Relaxed structures from a DFT study of the ligand transfer F* + AlCl(CH3)2 → Cl* + AlF(CH3)2, which hands Cl to a top Ga atom (originally bonded to 6 F) on GaF3(01-12) at its sixfold site

They can include metastable forms and reference structures, such as a clean host or a free molecule. Learned potentials proposed many of the starting structures, and made any amorphous part.

A slab (AlC2ClF144Ga48H6), relaxed in r2SCAN+rVV10 with the first 56 atoms held:
202
Lattice="14.2072 0 0 0.9766 14.1736 0 0 0 27.5" pbc="T T F"
F 6.819 0.623 6
F 13.922 0.623 6
F 3.511 4.167 6.001
F 10.614 4.166 6
F 7.306 7.71 6
F 14.411 7.71 6
F 3.999 11.253 6
F 11.103 11.253 6
F 2.131 0.551 7.268
F 9.235 0.551 7.268
F 4.355 1.89 7.332
F 11.459 1.89 7.331
F 5.927 4.095 7.269
F 13.031 4.095 7.268
F 1.047 5.433 7.332
F 8.151 5.433 7.331
F 2.62 7.638 7.269
F 9.723 7.638 7.268
F 4.843 8.977 7.332
F 11.947 8.977 7.331
F 6.415 11.182 7.269
F 13.519 11.181 7.269
F 1.536 12.52 7.332
F 8.639 12.52 7.331
Ga 0.254 0.226 7.605
Ga 7.357 0.226 7.605
Ga 4.05 3.77 7.606
Ga 11.153 3.77 7.605
Ga 0.742 7.313 7.606
Ga 7.846 7.313 7.605
Ga 4.538 10.857 7.605
Ga 11.642 10.857 7.605
Ga 3.792 0.278 8.02
Ga 10.896 0.278 8.02
Ga 0.484 3.821 8.02
Ga 7.588 3.821 8.02
Ga 4.28 7.365 8.02
Ga 11.384 7.365 8.02
Ga 0.973 10.908 8.02
Ga 8.076 10.908 8.02
F 7.137 2.047 8.249
F 14.241 2.047 8.249
F 2.252 3.317 8.225
F 9.355 3.317 8.225
F 3.829 5.591 8.25
F 10.933 5.591 8.249
F 6.048 6.86 8.226
F 13.151 6.86 8.225
F 7.626 9.134 8.249
F 14.729 9.134 8.25
F 2.74 10.403 8.225
F 9.844 10.403 8.225
F 4.318 12.678 8.249
F 11.421 12.678 8.249
F 6.536 13.947 8.225
F 13.639 13.947 8.225
F 4.575 3.442 9.463
F 11.672 3.446 9.464
F 1.242 7.016 9.497
F 8.374 6.988 9.46
F 5.064 10.532 9.463
F 12.161 10.537 9.468
F 1.752 14.072 9.462
F 8.854 14.078 9.467
F 3.42 0.878 9.711
F 10.519 0.876 9.71
F 7.214 4.422 9.71
F 14.319 4.415 9.71
F 3.913 7.974 9.707
F 11.027 7.97 9.712
F 7.702 11.512 9.709
F 14.806 11.498 9.713
F 6.265 7.976 10.843
F 5.768 0.885 10.862
F 12.869 0.885 10.857
F 1.015 2.233 10.863
F 8.115 2.244 10.877
F 2.465 4.421 10.856
F 9.564 4.429 10.86
F 4.828 5.78 10.86
F 11.913 5.786 10.871
F 13.376 7.984 10.924
F 1.506 9.321 10.918
F 8.608 9.334 10.869
F 2.952 11.511 10.852
F 10.051 11.521 10.86
F 5.298 12.872 10.875
F 12.399 12.874 10.877
Ga 0.467 0.463 11.214
Ga 7.572 0.468 11.219
Ga 4.267 4.011 11.212
Ga 11.371 4.011 11.216
Ga 8.066 7.556 11.209
Ga 4.752 11.094 11.212
Ga 11.856 11.097 11.221
Ga 0.97 7.544 11.294
Ga 4.024 0.472 11.48
Ga 11.129 0.473 11.48
Ga 0.72 4.003 11.478
Ga 7.822 4.019 11.479
Ga 4.526 7.555 11.466
Ga 11.623 7.561 11.483
Ga 1.205 11.099 11.481
Ga 8.311 11.105 11.478
F 2.217 0.05 11.827
F 9.318 0.054 11.83
F 3.738 2.301 11.84
F 10.831 2.3 11.837
F 6.014 3.598 11.83
F 13.115 3.582 11.821
F 0.418 5.819 11.841
F 7.53 5.848 11.837
F 2.739 7.104 11.819
F 9.808 7.139 11.818
F 4.236 9.383 11.844
F 11.314 9.392 11.839
F 6.502 10.684 11.826
F 13.601 10.688 11.836
F 0.91 12.931 11.83
F 8.016 12.932 11.843
F 0.095 1.095 12.983
F 7.203 1.103 12.991
F 10.996 4.64 12.985
F 3.903 4.656 12.982
F 7.693 8.198 12.976
F 4.385 11.733 12.983
F 11.477 11.739 12.988
F 0.698 8.115 13.09
F 4.564 0.127 13.236
F 11.661 0.133 13.238
F 1.262 3.62 13.222
F 8.35 3.678 13.239
F 5.095 7.213 13.215
F 12.138 7.211 13.232
F 1.763 10.8 13.228
F 8.844 10.764 13.237
F 2.48 1.026 14.444
F 13.373 4.556 14.434
F 1.549 5.918 14.377
F 3.042 8.137 14.445
F 10.074 8.124 14.425
F 6.755 11.655 14.44
F 13.853 11.69 14.446
F 9.574 1.024 14.456
F 4.861 2.44 14.456
F 11.954 2.437 14.48
F 6.268 4.574 14.471
F 8.657 5.984 14.468
F 5.355 9.53 14.516
F 12.435 9.54 14.483
F 2.041 13.078 14.485
F 9.129 13.071 14.495
Ga 0.673 0.699 14.673
Ga 7.775 0.7 14.681
Ga 4.469 4.235 14.667
Ga 11.575 4.238 14.675
Ga 8.285 7.782 14.655
Ga 4.954 11.346 14.672
Ga 12.056 11.331 14.676
Ga 1.227 7.711 14.863
Ga 4.276 0.688 15.09
Ga 11.38 0.677 15.098
Ga 0.976 4.225 15.067
Ga 8.08 4.221 15.097
Ga 4.781 7.76 15.06
Ga 11.873 7.762 15.09
Ga 1.442 11.312 15.08
Ga 8.557 11.303 15.094
F 6.627 7.32 15.34
F 13.677 7.299 15.337
F 13.235 0.246 15.372
F 6.13 0.251 15.376
F 0.525 2.368 15.429
F 7.615 2.375 15.441
F 2.842 3.791 15.385
F 9.927 3.776 15.366
F 4.312 5.931 15.427
F 11.394 5.904 15.432
F 8.103 9.444 15.431
F 0.972 9.502 15.365
F 3.321 10.881 15.374
F 10.407 10.883 15.378
F 4.805 13.011 15.444
F 11.892 13.003 15.44
F 1.788 7.307 16.611
F 11.018 1.237 16.705
F 3.926 1.266 16.694
F 0.602 4.734 16.692
F 7.731 4.805 16.699
F 11.463 8.316 16.69
F 8.162 11.837 16.703
F 1.126 11.868 16.703
Cl 4.566 8.428 17.184
H 3.57 5.125 18.019
Al 2.57 7.466 18.199
H 1.623 9.824 18.449
C 3.113 5.72 18.814
C 1.847 8.997 19.127
H 2.248 5.154 19.169
H 3.831 5.773 19.636
H 0.919 8.743 19.647
H 2.539 9.377 19.884

A slab (AlC2ClF144Ga48H6), relaxed in r2SCAN+rVV10 with the first 56 atoms held:
202
Lattice="14.2072 0 0 0.9766 14.1736 0 0 0 27.5" pbc="T T F"
F 6.819 0.623 6
F 13.922 0.623 6
F 3.511 4.167 6.001
F 10.614 4.166 6
F 7.306 7.71 6
F 14.411 7.71 6
F 3.999 11.253 6
F 11.103 11.253 6
F 2.131 0.551 7.268
F 9.235 0.551 7.268
F 4.355 1.89 7.332
F 11.459 1.89 7.331
F 5.927 4.095 7.269
F 13.031 4.095 7.268
F 1.047 5.433 7.332
F 8.151 5.433 7.331
F 2.62 7.638 7.269
F 9.723 7.638 7.268
F 4.843 8.977 7.332
F 11.947 8.977 7.331
F 6.415 11.182 7.269
F 13.519 11.181 7.269
F 1.536 12.52 7.332
F 8.639 12.52 7.331
Ga 0.254 0.226 7.605
Ga 7.357 0.226 7.605
Ga 4.05 3.77 7.606
Ga 11.153 3.77 7.605
Ga 0.742 7.313 7.606
Ga 7.846 7.313 7.605
Ga 4.538 10.857 7.605
Ga 11.642 10.857 7.605
Ga 3.792 0.278 8.02
Ga 10.896 0.278 8.02
Ga 0.484 3.821 8.02
Ga 7.588 3.821 8.02
Ga 4.28 7.365 8.02
Ga 11.384 7.365 8.02
Ga 0.973 10.908 8.02
Ga 8.076 10.908 8.02
F 7.137 2.047 8.249
F 14.241 2.047 8.249
F 2.252 3.317 8.225
F 9.355 3.317 8.225
F 3.829 5.591 8.25
F 10.933 5.591 8.249
F 6.048 6.86 8.226
F 13.151 6.86 8.225
F 7.626 9.134 8.249
F 14.729 9.134 8.25
F 2.74 10.403 8.225
F 9.844 10.403 8.225
F 4.318 12.678 8.249
F 11.421 12.678 8.249
F 6.536 13.947 8.225
F 13.639 13.947 8.225
F 4.573 3.44 9.46
F 11.674 3.449 9.467
F 1.264 6.988 9.464
F 8.371 6.986 9.463
F 12.169 10.534 9.464
F 5.035 10.555 9.496
F 1.749 14.08 9.467
F 8.859 14.079 9.464
F 3.417 0.869 9.712
F 10.524 0.882 9.71
F 7.214 4.422 9.71
F 14.314 4.423 9.71
F 3.901 7.962 9.708
F 11.012 7.965 9.711
F 7.713 11.511 9.709
F 14.824 11.512 9.713
F 5.769 0.884 10.851
F 12.871 0.892 10.86
F 1.01 2.246 10.875
F 8.117 2.244 10.874
F 2.457 4.43 10.852
F 9.564 4.431 10.862
F 4.809 5.777 10.856
F 11.913 5.788 10.876
F 6.26 7.961 10.852
F 13.363 7.972 10.861
F 1.504 9.329 10.874
F 8.624 9.32 10.867
F 2.963 11.522 10.925
F 10.062 11.519 10.851
F 5.298 12.861 10.918
F 12.405 12.877 10.871
Ga 0.467 0.468 11.221
Ga 7.57 0.464 11.216
Ga 4.262 4.005 11.207
Ga 11.368 4.012 11.219
Ga 0.961 7.555 11.214
Ga 8.064 7.553 11.213
Ga 11.862 11.1 11.215
Ga 4.765 11.086 11.292
Ga 4.025 0.468 11.479
Ga 11.129 0.475 11.479
Ga 0.717 4.018 11.478
Ga 7.821 4.015 11.479
Ga 4.516 7.547 11.467
Ga 11.618 7.562 11.48
Ga 1.211 11.105 11.485
Ga 8.322 11.097 11.475
F 2.212 0.057 11.832
F 9.321 0.055 11.825
F 3.727 2.302 11.827
F 10.835 2.304 11.841
F 6.011 3.598 11.827
F 13.115 3.601 11.832
F 0.424 5.846 11.838
F 7.532 5.844 11.839
F 2.705 7.129 11.825
F 9.81 7.138 11.831
F 4.218 9.357 11.849
F 11.329 9.389 11.839
F 6.531 10.638 11.81
F 13.607 10.682 11.822
F 0.904 12.935 11.842
F 8.024 12.927 11.836
F 0.092 1.112 12.987
F 7.209 1.111 12.982
F 3.888 4.647 12.973
F 11.002 4.65 12.991
F 0.593 8.19 12.986
F 7.683 8.184 12.987
F 11.504 11.739 12.985
F 4.474 11.643 13.089
F 11.664 0.137 13.238
F 4.58 0.159 13.222
F 1.252 3.68 13.237
F 8.362 3.683 13.238
F 5.058 7.163 13.217
F 12.156 7.219 13.236
F 8.891 10.747 13.217
F 1.72 10.754 13.24
F 2.468 1.064 14.435
F 4.874 2.44 14.437
F 6.272 4.578 14.444
F 10.066 8.115 14.449
F 5.317 9.444 14.445
F 6.812 11.667 14.368
F 9.161 13.08 14.446
F 9.58 1.038 14.458
F 11.954 2.445 14.48
F 13.375 4.57 14.474
F 1.546 5.985 14.473
F 8.639 5.993 14.49
F 2.972 8.089 14.463
F 12.452 9.524 14.478
F 13.864 11.652 14.475
F 2.023 13.081 14.481
Ga 0.675 0.704 14.673
Ga 7.777 0.695 14.672
Ga 4.475 4.222 14.651
Ga 11.57 4.241 14.681
Ga 1.149 7.778 14.675
Ga 8.265 7.792 14.674
Ga 12.062 11.324 14.678
Ga 5.041 11.293 14.861
Ga 4.274 0.688 15.076
Ga 11.379 0.677 15.097
Ga 0.974 4.218 15.097
Ga 8.07 4.218 15.095
Ga 4.771 7.744 15.055
Ga 11.865 7.767 15.093
Ga 1.468 11.309 15.093
Ga 8.56 11.326 15.063
F 3.284 10.847 15.339
F 6.138 0.239 15.367
F 13.236 0.255 15.373
F 0.511 2.377 15.444
F 7.613 2.372 15.43
F 2.836 3.788 15.362
F 9.924 3.795 15.379
F 4.315 5.905 15.409
F 11.408 5.916 15.435
F 6.616 7.339 15.398
F 13.716 7.319 15.374
F 1.008 9.438 15.446
F 8.099 9.466 15.423
F 10.418 10.867 15.356
F 11.901 13.001 15.434
F 4.747 13.067 15.369
F 5.623 10.901 16.609
F 11.026 1.242 16.705
F 3.95 1.306 16.674
F 0.653 4.799 16.706
F 7.695 4.781 16.7
F 11.508 8.326 16.702
F 1.118 11.845 16.715
F 8.283 11.898 16.687
Cl 4.224 8.218 17.17
H 7.85 9.48 18.058
Al 5.386 10.108 18.185
H 3.114 11.246 18.437
C 7.06 9.368 18.804
H 6.977 8.306 19.047
C 3.914 10.942 19.116
H 7.408 9.876 19.707
H 4.237 11.833 19.662
H 3.473 10.264 19.852

A slab (AlC2ClF144Ga48H6), relaxed in r2SCAN+rVV10 with the first 56 atoms held:
202
Lattice="14.2072 0 0 0.9766 14.1736 0 0 0 27.5" pbc="T T F"
F 6.819 0.623 6
F 13.922 0.623 6
F 3.511 4.167 6.001
F 10.614 4.166 6
F 7.306 7.71 6
F 14.411 7.71 6
F 3.999 11.253 6
F 11.103 11.253 6
F 2.131 0.551 7.268
F 9.235 0.551 7.268
F 4.355 1.89 7.332
F 11.459 1.89 7.331
F 5.927 4.095 7.269
F 13.031 4.095 7.268
F 1.047 5.433 7.332
F 8.151 5.433 7.331
F 2.62 7.638 7.269
F 9.723 7.638 7.268
F 4.843 8.977 7.332
F 11.947 8.977 7.331
F 6.415 11.182 7.269
F 13.519 11.181 7.269
F 1.536 12.52 7.332
F 8.639 12.52 7.331
Ga 0.254 0.226 7.605
Ga 7.357 0.226 7.605
Ga 4.05 3.77 7.606
Ga 11.153 3.77 7.605
Ga 0.742 7.313 7.606
Ga 7.846 7.313 7.605
Ga 4.538 10.857 7.605
Ga 11.642 10.857 7.605
Ga 3.792 0.278 8.02
Ga 10.896 0.278 8.02
Ga 0.484 3.821 8.02
Ga 7.588 3.821 8.02
Ga 4.28 7.365 8.02
Ga 11.384 7.365 8.02
Ga 0.973 10.908 8.02
Ga 8.076 10.908 8.02
F 7.137 2.047 8.249
F 14.241 2.047 8.249
F 2.252 3.317 8.225
F 9.355 3.317 8.225
F 3.829 5.591 8.25
F 10.933 5.591 8.249
F 6.048 6.86 8.226
F 13.151 6.86 8.225
F 7.626 9.134 8.249
F 14.729 9.134 8.25
F 2.74 10.403 8.225
F 9.844 10.403 8.225
F 4.318 12.678 8.249
F 11.421 12.678 8.249
F 6.536 13.947 8.225
F 13.639 13.947 8.225
F 4.573 3.441 9.464
F 11.67 3.446 9.463
F 1.23 7.028 9.518
F 8.377 6.989 9.459
F 5.067 10.53 9.462
F 12.161 10.537 9.468
F 1.754 14.07 9.46
F 8.853 14.079 9.467
F 3.42 0.879 9.711
F 10.517 0.876 9.709
F 7.213 4.423 9.709
F 14.322 4.417 9.71
F 3.9 7.988 9.696
F 11.036 7.97 9.714
F 7.701 11.512 9.709
F 14.805 11.493 9.714
F 4.829 5.777 10.843
F 6.268 7.979 10.825
F 2.953 11.506 10.847
F 5.768 0.887 10.862
F 12.868 0.883 10.851
F 1.018 2.232 10.858
F 8.113 2.246 10.878
F 2.466 4.42 10.859
F 9.561 4.43 10.857
F 11.913 5.786 10.874
F 1.506 9.315 10.943
F 8.607 9.335 10.873
F 10.049 11.523 10.858
F 5.298 12.872 10.875
F 12.396 12.874 10.876
F 13.382 7.987 10.96
Ga 0.466 0.463 11.209
Ga 7.572 0.47 11.219
Ga 4.266 4.011 11.214
Ga 11.369 4.012 11.216
Ga 8.066 7.557 11.207
Ga 4.752 11.094 11.209
Ga 11.855 11.097 11.221
Ga 0.973 7.542 11.339
Ga 4.526 7.555 11.432
Ga 4.024 0.473 11.48
Ga 11.128 0.474 11.479
Ga 0.719 4.001 11.477
Ga 7.821 4.021 11.478
Ga 11.623 7.561 11.487
Ga 1.205 11.097 11.481
Ga 8.311 11.108 11.477
F 2.217 0.049 11.824
F 9.316 0.055 11.83
F 3.738 2.302 11.843
F 10.829 2.3 11.835
F 6.012 3.601 11.831
F 13.114 3.573 11.81
F 7.526 5.852 11.834
F 2.755 7.094 11.82
F 9.805 7.14 11.817
F 4.245 9.377 11.844
F 11.309 9.394 11.839
F 6.502 10.686 11.826
F 13.599 10.69 11.838
F 0.91 12.93 11.824
F 8.014 12.934 11.843
F 0.42 5.81 11.857
F 0.094 1.096 12.973
F 7.203 1.108 12.99
F 10.983 4.634 12.982
F 3.905 4.662 12.989
F 7.682 8.195 12.98
F 4.384 11.731 12.98
F 11.472 11.741 12.986
F 0.746 8.08 13.149
F 4.568 0.129 13.235
F 11.658 0.138 13.238
F 1.275 3.621 13.22
F 8.341 3.687 13.242
F 5.122 7.188 13.172
F 12.13 7.207 13.235
F 1.774 10.802 13.223
F 8.84 10.763 13.237
F 2.483 1.026 14.438
F 13.363 4.561 14.363
F 1.554 5.916 14.435
F 10.071 8.129 14.408
F 6.754 11.652 14.445
F 13.854 11.701 14.432
F 2.06 13.075 14.446
F 9.574 1.027 14.463
F 11.953 2.44 14.496
F 4.842 2.45 14.472
F 6.255 4.576 14.476
F 8.641 5.993 14.481
F 3.058 8.137 14.474
F 5.364 9.526 14.499
F 12.435 9.543 14.481
F 9.127 13.075 14.485
Ga 0.676 0.686 14.66
Ga 7.775 0.703 14.68
Ga 4.453 4.246 14.682
Ga 11.576 4.243 14.673
Ga 8.288 7.793 14.658
Ga 4.954 11.346 14.667
Ga 12.06 11.333 14.671
Ga 1.25 7.71 14.98
Ga 4.813 7.749 14.969
Ga 4.273 0.688 15.09
Ga 11.383 0.675 15.102
Ga 0.947 4.215 15.057
Ga 8.072 4.223 15.103
Ga 11.868 7.765 15.088
Ga 1.447 11.325 15.065
Ga 8.563 11.31 15.092
F 13.662 7.297 15.333
F 13.237 0.229 15.356
F 6.128 0.255 15.373
F 0.523 2.35 15.408
F 7.61 2.378 15.442
F 2.829 3.822 15.414
F 9.92 3.786 15.364
F 11.393 5.904 15.434
F 4.339 5.959 15.438
F 6.622 7.348 15.364
F 0.958 9.532 15.354
F 8.107 9.451 15.438
F 3.331 10.866 15.377
F 10.409 10.886 15.372
F 4.801 13.008 15.441
F 11.891 13.001 15.439
F 3.917 1.243 16.7
F 11.021 1.223 16.712
F 0.445 4.644 16.667
F 7.703 4.805 16.702
F 11.432 8.324 16.68
F 4.591 8.374 16.703
F 1.148 11.929 16.673
F 8.172 11.851 16.7
Cl 1.772 7.259 17.163
H 2.727 10.62 18.061
Al 3.614 8.206 18.23
H 4.686 5.912 18.545
C 3.155 9.98 18.835
C 4.389 6.729 19.208
H 4.025 10.497 19.251
H 2.413 9.927 19.637
H 5.285 7.04 19.753
H 3.699 6.308 19.944

A slab (ClF143Ga48), relaxed in r2SCAN+rVV10 with the first 56 atoms held:
192
Lattice="14.2072 0 0 0.9766 14.1736 0 0 0 27.5" pbc="T T F"
F 6.819 0.623 6
F 13.922 0.623 6
F 3.511 4.167 6.001
F 10.614 4.166 6
F 7.306 7.71 6
F 14.411 7.71 6
F 3.999 11.253 6
F 11.103 11.253 6
F 2.131 0.551 7.268
F 9.235 0.551 7.268
F 4.355 1.89 7.332
F 11.459 1.89 7.331
F 5.927 4.095 7.269
F 13.031 4.095 7.268
F 1.047 5.433 7.332
F 8.151 5.433 7.331
F 2.62 7.638 7.269
F 9.723 7.638 7.268
F 4.843 8.977 7.332
F 11.947 8.977 7.331
F 6.415 11.182 7.269
F 13.519 11.181 7.269
F 1.536 12.52 7.332
F 8.639 12.52 7.331
Ga 0.254 0.226 7.605
Ga 7.357 0.226 7.605
Ga 4.05 3.77 7.606
Ga 11.153 3.77 7.605
Ga 0.742 7.313 7.606
Ga 7.846 7.313 7.605
Ga 4.538 10.857 7.605
Ga 11.642 10.857 7.605
Ga 3.792 0.278 8.02
Ga 10.896 0.278 8.02
Ga 0.484 3.821 8.02
Ga 7.588 3.821 8.02
Ga 4.28 7.365 8.02
Ga 11.384 7.365 8.02
Ga 0.973 10.908 8.02
Ga 8.076 10.908 8.02
F 7.137 2.047 8.249
F 14.241 2.047 8.249
F 2.252 3.317 8.225
F 9.355 3.317 8.225
F 3.829 5.591 8.25
F 10.933 5.591 8.249
F 6.048 6.86 8.226
F 13.151 6.86 8.225
F 7.626 9.134 8.249
F 14.729 9.134 8.25
F 2.74 10.403 8.225
F 9.844 10.403 8.225
F 4.318 12.678 8.249
F 11.421 12.678 8.249
F 6.536 13.947 8.225
F 13.639 13.947 8.225
F 4.572 3.447 9.465
F 11.675 3.447 9.465
F 1.263 6.991 9.466
F 8.367 6.99 9.466
F 5.06 10.533 9.464
F 12.163 10.534 9.466
F 1.752 14.077 9.465
F 8.855 14.077 9.466
F 3.422 0.877 9.711
F 10.524 0.877 9.711
F 7.218 4.42 9.711
F 14.321 4.421 9.711
F 3.916 7.956 9.717
F 11.015 7.964 9.711
F 7.706 11.507 9.711
F 14.808 11.508 9.71
F 5.771 0.883 10.862
F 12.873 0.885 10.86
F 1.016 2.241 10.874
F 8.12 2.24 10.875
F 2.463 4.427 10.859
F 9.567 4.428 10.861
F 4.815 5.783 10.884
F 11.917 5.785 10.875
F 6.259 7.97 10.869
F 13.364 7.972 10.863
F 1.504 9.328 10.875
F 8.609 9.327 10.873
F 2.951 11.516 10.86
F 10.055 11.515 10.862
F 5.301 12.87 10.872
F 12.403 12.871 10.876
Ga 0.47 0.466 11.218
Ga 7.575 0.464 11.22
Ga 4.267 4.008 11.218
Ga 11.371 4.009 11.219
Ga 0.961 7.552 11.221
Ga 8.063 7.551 11.219
Ga 4.755 11.094 11.217
Ga 11.859 11.095 11.22
Ga 4.028 0.469 11.481
Ga 11.132 0.471 11.481
Ga 0.721 4.015 11.48
Ga 7.825 4.013 11.481
Ga 4.519 7.556 11.498
Ga 11.621 7.557 11.481
Ga 1.209 11.101 11.479
Ga 8.313 11.099 11.481
F 2.219 0.048 11.824
F 9.323 0.049 11.827
F 3.735 2.297 11.838
F 10.838 2.299 11.839
F 6.016 3.589 11.825
F 13.119 3.592 11.825
F 0.426 5.842 11.841
F 7.532 5.841 11.841
F 2.706 7.134 11.829
F 9.813 7.135 11.825
F 4.22 9.388 11.839
F 11.326 9.386 11.84
F 6.504 10.678 11.826
F 13.607 10.68 11.826
F 0.913 12.93 11.837
F 8.019 12.928 11.84
F 0.104 1.102 12.986
F 7.21 1.098 12.99
F 3.898 4.636 12.987
F 11.006 4.644 12.989
F 0.594 8.185 12.992
F 7.702 8.189 12.987
F 4.394 11.732 12.986
F 11.493 11.73 12.99
F 4.569 0.125 13.235
F 11.67 0.129 13.236
F 1.259 3.675 13.235
F 8.367 3.669 13.234
F 12.162 7.217 13.237
F 1.744 10.758 13.232
F 8.852 10.756 13.236
F 5.045 7.226 13.255
F 2.48 1.014 14.443
F 6.278 4.55 14.443
F 13.38 4.562 14.448
F 2.969 8.105 14.447
F 10.074 8.106 14.445
F 9.584 1.014 14.457
F 4.86 2.426 14.478
F 11.961 2.436 14.474
F 1.55 5.979 14.492
F 8.661 5.976 14.471
F 5.341 9.517 14.481
F 12.453 9.523 14.477
F 6.767 11.642 14.453
F 13.866 11.652 14.451
F 2.037 13.066 14.46
F 9.14 13.063 14.475
Ga 0.679 0.688 14.675
Ga 7.781 0.687 14.681
Ga 4.475 4.222 14.674
Ga 11.579 4.233 14.68
Ga 1.167 7.779 14.685
Ga 8.274 7.773 14.676
Ga 4.965 11.318 14.676
Ga 12.066 11.32 14.68
Ga 4.278 0.666 15.096
Ga 11.387 0.673 15.097
Ga 0.973 4.212 15.097
Ga 8.078 4.214 15.094
Ga 11.873 7.76 15.095
Ga 1.459 11.309 15.091
Ga 8.568 11.297 15.097
Ga 4.76 7.765 15.15
F 6.135 0.237 15.374
F 13.241 0.237 15.37
F 0.519 2.36 15.43
F 7.626 2.362 15.436
F 2.827 3.774 15.366
F 9.933 3.783 15.372
F 4.315 5.893 15.424
F 11.422 5.908 15.435
F 6.627 7.312 15.357
F 13.729 7.33 15.378
F 8.111 9.446 15.437
F 1.01 9.458 15.435
F 3.313 10.877 15.355
F 10.422 10.864 15.37
F 4.807 12.99 15.434
F 11.908 12.994 15.437
F 3.904 1.224 16.7
F 11.035 1.24 16.703
F 0.602 4.754 16.708
F 7.714 4.786 16.695
F 11.507 8.325 16.698
F 1.12 11.884 16.697
F 8.219 11.868 16.702
Cl 4.34 8.387 17.148
